Relaxed point defects in Sc4NiCuSi6 (Fmm2)

Each is one defect in a periodic cell, named by the atoms that it adds and removes. Nearby atoms may have rearranged, and its site needn't be the most stable one. Unless it was free, the lattice is the bulk crystal's, which may come from another functional.

One Sc vacancy (Cu5Ni5Sc19Si30), relaxed in r2SCAN:
59
Lattice="-7.4943 3.8793 6.7441 -3.7472 -7.7587 -6.7441 7.4943 -23.2761 -13.4882" pbc="T T T"
Sc 1.859 -25.21 -16.828
Ni 0.048 -27.161 -15.783
Si -0.097 -25.322 -14.641
Si 3.747 -25.132 -14.646
Sc -1.826 -23.257 -13.506
Sc 1.826 -23.285 -13.501
Sc 5.717 -23.284 -13.506
Si -3.658 -25.195 -12.356
Si 3.766 -21.379 -12.358
Si 0.002 -21.303 -12.351
Cu -3.781 -23.285 -11.235
Si 0.027 -23.281 -11.179
Cu -0.024 -19.398 -11.227
Si 3.735 -19.395 -11.197
Sc -1.864 -21.354 -10.083
Sc 1.883 -21.344 -10.13
Sc -1.881 -17.468 -10.093
Sc 1.87 -17.441 -10.128
Sc -1.881 -13.568 -10.099
Ni -3.742 -19.401 -9.006
Si 0.075 -19.4 -8.999
Si -3.753 -15.519 -8.994
Ni -0.022 -15.52 -9.002
Si 3.766 -15.531 -8.997
Si -3.731 -17.549 -7.904
Si 0.051 -17.381 -7.902
Si 0.006 -13.661 -7.908
Si -3.743 -13.488 -7.905
Si 3.746 -13.5 -7.906
Sc -5.573 -15.511 -6.759
Sc -1.914 -15.528 -6.763
Sc -1.818 -11.665 -6.762
Sc 1.828 -11.642 -6.763
Si -7.512 -13.611 -5.608
Si 0.004 -13.618 -5.607
Si -3.743 -13.534 -5.614
Si -3.655 -9.721 -5.611
Si -0.081 -9.666 -5.609
Cu -3.776 -11.63 -4.486
Cu 0.029 -7.763 -4.471
Si -7.532 -11.638 -4.424
Si 0.028 -11.643 -4.432
Si -3.742 -7.76 -4.42
Sc -5.619 -9.722 -3.359
Sc -1.87 -9.715 -3.324
Sc -5.638 -5.814 -3.341
Sc -1.878 -5.796 -3.323
Si -7.47 -7.752 -2.251
Ni -3.757 -7.76 -2.253
Si -3.772 -3.877 -2.262
Ni -0.031 -3.876 -2.266
Si -3.761 -5.9 -1.158
Si -7.592 -5.721 -1.152
Si 0.058 -2.02 -1.155
Sc -5.617 -3.874 -0.02
Sc -1.925 -3.878 -0.016
Si -7.576 -1.983 1.132
Si -3.745 -1.907 1.135
Cu -3.735 -0.004 2.262

One Ni vacancy (Cu5Ni4Sc20Si30), relaxed in r2SCAN:
59
Lattice="-7.4943 3.8793 6.7441 -3.7472 -7.7587 -6.7441 7.4943 -23.2761 -13.4882" pbc="T T T"
Sc 1.874 -25.216 -16.824
Ni 0.01 -27.15 -15.74
Si -0.007 -25.284 -14.65
Si 3.754 -25.147 -14.65
Sc -1.826 -23.261 -13.5
Sc 1.82 -23.258 -13.521
Sc 5.68 -23.285 -13.474
Si -0.003 -21.287 -12.421
Si -3.748 -25.224 -12.311
Si 3.745 -21.369 -12.349
Cu -3.738 -23.282 -11.223
Si 0.014 -23.256 -11.181
Cu 0 -19.397 -11.239
Si 3.734 -19.389 -11.163
Sc -1.869 -21.349 -10.102
Sc 1.861 -21.323 -10.108
Sc -1.861 -17.471 -10.108
Sc 1.869 -17.444 -10.102
Sc -1.874 -13.578 -10.1
Ni -3.757 -19.402 -8.996
Si 0 -19.397 -9.006
Si -3.757 -15.519 -9.002
Ni 0.001 -15.524 -9.003
Si 3.745 -15.46 -8.981
Si -3.706 -17.546 -7.9
Si 0 -17.376 -7.884
Si -0.025 -13.665 -7.903
Si -3.723 -13.49 -7.903
Sc -5.554 -15.517 -6.74
Sc -1.917 -15.533 -6.737
Sc -1.831 -11.622 -6.737
Sc 1.807 -11.638 -6.74
Si -7.491 -13.627 -5.676
Si -0.003 -13.621 -5.608
Si -3.744 -13.534 -5.608
Si -3.746 -9.69 -5.567
Si 0.003 -9.665 -5.605
Cu -3.757 -11.632 -4.479
Cu 0.017 -7.758 -4.485
Si -7.509 -11.658 -4.437
Si 0.014 -11.646 -4.419
Si -3.747 -7.759 -4.225
Sc -5.642 -9.721 -3.36
Sc -1.852 -5.797 -3.36
Sc -1.858 -9.722 -3.348
Sc -5.637 -5.795 -3.348
Si -7.485 -7.757 -2.258
Ni -0.001 -3.873 -2.259
Si -3.745 -3.937 -2.237
Si -3.75 -9.418 -1.274
Si -3.744 -6.099 -1.274
Si -7.535 -5.73 -1.156
Si 0 -2.02 -1.14
Sc -9.427 -3.871 0.015
Sc -5.567 -3.897 -0.033
Sc -1.921 -3.894 -0.012
Si -7.488 -1.967 1.136
Si -3.754 -1.912 1.136
Cu -3.764 -0.001 2.259

One Cu vacancy (Cu4Ni5Sc20Si30), relaxed in r2SCAN:
59
Lattice="-7.4943 3.8793 6.7441 -3.7472 -7.7587 -6.7441 7.4943 -23.2761 -13.4882" pbc="T T T"
Sc 1.874 -25.216 -16.839
Ni 0.01 -27.154 -15.754
Si 0.011 -25.294 -14.652
Si 3.736 -25.137 -14.652
Sc -1.821 -23.254 -13.505
Sc 1.814 -23.251 -13.485
Sc 5.685 -23.28 -13.55
Si -3.742 -25.183 -12.378
Si 3.78 -21.375 -12.362
Si -0.003 -21.086 -12.232
Si 0.003 -17.707 -12.232
Cu -3.744 -23.279 -11.235
Si -0.004 -23.217 -11.202
Si 3.762 -19.4 -11.177
Sc -1.882 -21.339 -10.103
Sc 1.875 -21.341 -10.114
Sc -1.875 -17.452 -10.114
Sc 1.882 -17.455 -10.103
Si 0 -19.397 -9.221
Ni -3.757 -19.398 -9.01
Si -3.755 -15.514 -9.017
Ni 0.012 -15.521 -9.015
Si 3.755 -15.499 -8.996
Si -3.749 -17.541 -7.913
Si 0.003 -17.416 -7.949
Si -0.002 -13.667 -7.912
Si -3.745 -13.488 -7.912
Si 3.74 -13.48 -7.839
Sc -5.562 -15.518 -6.764
Sc -1.909 -15.535 -6.787
Sc -1.838 -11.62 -6.787
Sc 1.815 -11.637 -6.764
Si -0.021 -13.611 -5.616
Si -3.726 -13.545 -5.616
Si -3.752 -9.731 -5.634
Si -0.033 -9.66 -5.618
Si -7.491 -11.697 -4.458
Cu -3.75 -11.635 -4.491
Cu -0.004 -7.754 -4.501
Si -0.015 -11.634 -4.433
Si -3.747 -7.759 -4.433
Sc -5.617 -9.709 -3.347
Sc -1.895 -9.683 -3.337
Sc -5.6 -5.834 -3.337
Sc -1.877 -5.808 -3.347
Si -7.487 -7.762 -2.273
Ni -3.747 -7.759 -2.259
Si -3.755 -3.898 -2.252
Ni -0.012 -3.876 -2.271
Si -7.492 -5.735 -1.169
Si -0.003 -1.98 -1.205
Si -3.74 -5.916 -1.095
Sc -9.432 -3.876 -0.062
Sc -5.561 -3.904 0.004
Sc -1.926 -3.901 -0.017
Si -7.502 -1.958 1.134
Si -3.74 -1.921 1.134
Cu -3.743 -0.005 2.243
Sc -5.621 -1.94 3.368

One Si vacancy (Cu5Ni5Sc20Si29), relaxed in r2SCAN:
59
Lattice="-7.4943 3.8793 6.7441 -3.7472 -7.7587 -6.7441 7.4943 -23.2761 -13.4882" pbc="T T T"
Sc 1.873 -25.216 -16.827
Ni -0.128 -27.151 -15.757
Si 0.009 -25.292 -14.655
Si 3.738 -25.14 -14.655
Sc 1.82 -23.255 -13.499
Sc 5.679 -23.282 -13.512
Sc -1.828 -23.249 -13.502
Si -3.741 -25.172 -12.398
Si 3.779 -21.369 -12.362
Si 0.001 -21.075 -12.22
Si -0.002 -17.718 -12.22
Cu -3.751 -23.278 -11.234
Si 0 -23.227 -11.207
Si 3.753 -19.4 -11.172
Sc -1.86 -21.377 -10.11
Sc 1.852 -21.376 -10.115
Sc -1.853 -17.418 -10.115
Sc 1.86 -17.417 -10.11
Sc -1.874 -13.578 -10.115
Cu 0 -19.397 -9.094
Ni -3.62 -19.401 -9.013
Si -3.745 -15.525 -9.017
Ni 0.013 -15.489 -9.016
Si 3.745 -15.5 -8.999
Si 0 -17.417 -7.976
Si -3.747 -17.546 -7.912
Si 0.002 -13.647 -7.907
Si -3.749 -13.508 -7.907
Si 3.742 -13.483 -7.837
Sc -5.569 -15.522 -6.777
Sc -1.9 -15.532 -6.784
Sc -1.848 -11.624 -6.784
Sc 1.821 -11.634 -6.777
Si -3.754 -9.742 -5.654
Si -0.02 -13.607 -5.611
Si -3.728 -13.549 -5.611
Si -0.033 -9.666 -5.618
Si -7.495 -11.687 -4.463
Cu -3.744 -11.636 -4.49
Cu 0.012 -7.757 -4.502
Si -0.006 -11.635 -4.427
Si -3.748 -7.759 -4.446
Sc -5.613 -9.701 -3.35
Sc -1.888 -9.696 -3.333
Sc -5.607 -5.821 -3.333
Sc -1.882 -5.816 -3.35
Si -7.497 -7.751 -2.273
Ni -3.748 -7.759 -2.266
Si -3.746 -3.897 -2.255
Ni -0.014 -3.908 -2.272
Si -7.495 -5.73 -1.168
Si -0.001 -1.98 -1.232
Si -3.743 -5.914 -1.093
Sc -9.427 -3.873 -0.023
Sc -5.568 -3.9 -0.011
Sc -1.92 -3.906 -0.014
Si -7.507 -1.962 1.127
Si -3.735 -1.917 1.127
Cu -3.76 -0.002 2.243
